Relaxed crystal structures

V16N (P4/mmm), no spin, relaxed in r2SCAN:
{"group": "P4/mmm", "cell": {"a": 5.909, "c": 6.278}, "sites": [["N", "1a", 0, 0, 0], ["V", "2g", 0, 0, 0.2966], ["V", "4i", 0, 0.5, 0.2521], ["V", "2h", 0.5, 0.5, 0.2444], ["V", "4j", 0.2439, 0.2439, 0], ["V", "4k", 0.2586, 0.2586, 0.5]]}

Ti8V24BC8 (Pm), no spin, relaxed in r2SCAN:
{"group": "Pm", "cell": {"a": 7.73, "b": 6.088, "c": 10.39, "beta": 90.79}, "sites": [["Ti", "1a", 0.1786, 0, 0.0224], ["Ti", "1a", 0.6884, 0, 0.4639], ["V", "1a", 0.056, 0, 0.4172], ["V", "1a", 0.5505, 0, 0.0791], ["V", "1a", 0.351, 0, 0.2819], ["V", "1a", 0.8512, 0, 0.2128], ["V", "1a", 0.362, 0, 0.7558], ["V", "1a", 0.8858, 0, 0.7644], ["C", "1a", 0.1229, 0, 0.6343], ["C", "1a", 0.6341, 0, 0.8723], ["C", "1a", 0.5064, 0, 0.6005], ["Ti", "1b", 0.1778, 0.5, 0.0241], ["Ti", "1b", 0.6837, 0.5, 0.4706], ["V", "1b", 0.0552, 0.5, 0.4161], ["V", "1b", 0.5498, 0.5, 0.0791], ["V", "1b", 0.35, 0.5, 0.282], ["V", "1b", 0.8518, 0.5, 0.213], ["V", "1b", 0.3883, 0.5, 0.7386], ["V", "1b", 0.887, 0.5, 0.7613], ["B", "1b", 0.1341, 0.5, 0.6274], ["C", "1b", 0.6354, 0.5, 0.8648], ["Ti", "2c", 0.817, 0.2524, 0.9734], ["Ti", "2c", 0.3255, 0.2407, 0.5279], ["V", "2c", 0.9412, 0.2471, 0.574], ["V", "2c", 0.447, 0.2544, 0.9216], ["V", "2c", 0.6362, 0.2376, 0.7116], ["V", "2c", 0.1315, 0.2546, 0.7853], ["V", "2c", 0.6037, 0.2513, 0.2622], ["V", "2c", 0.1037, 0.2491, 0.2292], ["C", "2c", 0.8654, 0.2511, 0.3626], ["C", "2c", 0.36, 0.2497, 0.1299]]}

Ti8V24BC7 (Pm), no spin, relaxed in r2SCAN:
{"group": "Pm", "cell": {"a": 7.656, "b": 6.095, "c": 10.378, "beta": 89.99}, "sites": [["Ti", "1a", 0.1787, 0, 0.0233], ["Ti", "1a", 0.6791, 0, 0.4771], ["V", "1a", 0.0522, 0, 0.4196], ["V", "1a", 0.552, 0, 0.0808], ["V", "1a", 0.3459, 0, 0.2812], ["V", "1a", 0.8457, 0, 0.2185], ["V", "1a", 0.4005, 0, 0.7311], ["V", "1a", 0.8995, 0, 0.7714], ["C", "1a", 0.1375, 0, 0.6307], ["C", "1a", 0.6387, 0, 0.8709], ["Ti", "1b", 0.1786, 0.5, 0.0224], ["Ti", "1b", 0.6804, 0.5, 0.4775], ["V", "1b", 0.0517, 0.5, 0.4181], ["V", "1b", 0.5517, 0.5, 0.0807], ["V", "1b", 0.3456, 0.5, 0.2812], ["V", "1b", 0.8459, 0.5, 0.2182], ["V", "1b", 0.402, 0.5, 0.7321], ["V", "1b", 0.9006, 0.5, 0.7716], ["B", "1b", 0.1395, 0.5, 0.6289], ["C", "1b", 0.6391, 0.5, 0.8714], ["Ti", "2c", 0.8199, 0.2501, 0.9786], ["Ti", "2c", 0.322, 0.2473, 0.521], ["V", "2c", 0.9433, 0.2464, 0.5795], ["V", "2c", 0.4472, 0.2496, 0.9211], ["V", "2c", 0.653, 0.2498, 0.7196], ["V", "2c", 0.1524, 0.2467, 0.7832], ["V", "2c", 0.5981, 0.2502, 0.27], ["V", "2c", 0.0986, 0.2495, 0.2299], ["C", "2c", 0.8599, 0.2497, 0.3687], ["C", "2c", 0.36, 0.2501, 0.1305]]}
